Relaxed structures: Zn0.1875Cd0.8125Te/Zn0.5Cd0.3125Mg0.1875Te on Zn0.125Cd0.875Te(001)

Each layer is strained to the substrate's lattice, and an alloy is one quasirandom cell.

Bulk Zn0.5Cd0.3125Mg0.1875Te, strained in its (001) plane (5 Cd, 3 Mg, 16 Te and 8 Zn atoms), relaxed in r2SCAN+rVV10:
32
Lattice="9.1542 0 0 0 9.1542 0 0 0 12.1124" pbc="T T T"
Cd 4.626 0.025 0.71
Zn 9.119 0.033 0.694
Cd 4.627 4.536 0.712
Cd 9.114 4.537 0.695
Te 2.178 9.126 2.161
Te 6.988 0.094 2.288
Te 2.289 4.612 2.295
Te 6.873 4.497 2.42
Cd 2.239 2.247 3.831
Zn 6.903 2.254 3.84
Mg 2.237 6.917 3.857
Mg 6.916 6.916 3.857
Te 4.677 2.175 5.297
Te 9.043 2.284 5.426
Te 4.577 6.979 5.367
Te 9.152 6.863 5.51
Zn 4.609 0.027 6.848
Zn 9.125 0.028 6.882
Cd 4.604 4.548 6.852
Zn 9.124 4.543 6.887
Te 2.296 0.091 8.236
Te 6.861 -0.001 8.322
Te 2.183 4.495 8.352
Te 6.969 4.575 8.428
Zn 2.259 2.254 9.771
Zn 6.896 2.253 9.779
Mg 2.247 6.909 9.798
Zn 6.897 6.898 9.783
Te 4.579 2.283 11.131
Te -0.001 2.176 11.235
Te 4.667 6.857 11.209
Te 9.054 6.972 11.325

A superlattice of the two layers (29 Cd, 5 Mg, 48 Te and 14 Zn atoms), relaxed in r2SCAN:
96
Lattice="9.1542 0 0 0 9.1542 0 0 0 37.39" pbc="T T T"
Cd 4.597 4.566 0.837
Cd 9.139 4.572 0.82
Cd 4.589 0.01 0.899
Zn 9.128 0.019 0.862
Te 2.159 0.019 2.369
Te 6.985 0 2.414
Te 2.277 4.567 2.439
Te 6.881 4.58 2.483
Cd 2.21 6.889 4.036
Cd 2.212 2.27 4.068
Cd 6.944 2.269 4.082
Cd 6.943 6.886 4.084
Te 4.573 2.281 5.599
Te 4.565 6.871 5.588
Te 0.006 2.29 5.824
Te 0.014 6.858 5.814
Zn 0.005 4.576 7.238
Cd 4.575 4.579 7.223
Zn 0.006 9.148 7.214
Cd 4.576 9.148 7.219
Te 2.179 4.574 8.746
Te 6.978 4.575 8.74
Te 2.184 9.151 8.716
Te 6.975 9.15 8.71
Cd 2.226 2.27 10.371
Cd 6.932 2.27 10.37
Cd 2.226 6.877 10.369
Cd 6.932 6.877 10.369
Te 4.577 2.296 11.923
Te 4.578 6.851 11.918
Te 0.004 2.183 12.095
Te 0.003 6.961 12.091
Cd 4.572 9.148 13.547
Cd 0.008 4.574 13.599
Cd 4.573 4.576 13.582
Zn 0.006 9.146 13.588
Te 2.194 9.139 15.09
Te 6.961 9.149 15.069
Te 2.288 4.587 15.237
Te 6.869 4.578 15.216
Cd 2.247 2.237 16.783
Cd 6.907 2.237 16.773
Cd 2.243 6.914 16.83
Cd 6.903 6.914 16.782
Te 4.582 2.263 18.356
Te 4.594 6.881 18.388
Te 9.149 2.189 18.474
Te 9.126 6.975 18.508
Cd 4.611 0.011 20.032
Zn 9.127 0.025 19.997
Cd 4.613 4.554 19.986
Cd 9.127 4.565 20.011
Te 2.17 9.122 21.476
Te 6.99 0.077 21.576
Te 2.299 4.613 21.594
Te 6.862 4.501 21.692
Cd 2.243 2.251 23.115
Zn 6.9 2.254 23.108
Mg 2.245 6.907 23.136
Mg 6.904 6.902 23.125
Te 4.683 2.176 24.566
Te 4.578 6.985 24.632
Te 9.038 2.29 24.68
Te 9.148 6.865 24.754
Zn 4.607 0.03 26.11
Zn 9.123 0.029 26.114
Cd 4.605 4.554 26.104
Zn 9.122 4.55 26.118
Te 2.289 0.089 27.474
Te 6.864 0.003 27.558
Te 2.177 4.498 27.581
Te 6.975 4.581 27.661
Zn 2.255 2.258 28.992
Zn 6.897 2.259 28.999
Mg 2.252 6.903 29.012
Zn 6.897 6.901 29.005
Te 4.578 2.299 30.336
Te 9.152 2.178 30.444
Te 4.663 6.851 30.416
Te 9.06 6.979 30.529
Cd 4.624 0.031 32
Zn 9.117 0.034 32.005
Cd 4.629 4.54 32.042
Cd 9.117 4.543 31.997
Te 2.19 9.127 33.452
Te 6.97 0.097 33.581
Te 2.278 4.609 33.598
Te 6.894 4.489 33.727
Cd 2.25 2.241 35.121
Zn 6.902 2.245 35.145
Mg 2.249 6.918 35.125
Mg 6.902 6.914 35.122
Te 4.675 2.262 36.594
Te 4.577 6.889 36.622
Te 9.056 2.179 36.702
Te 9.151 6.992 36.736
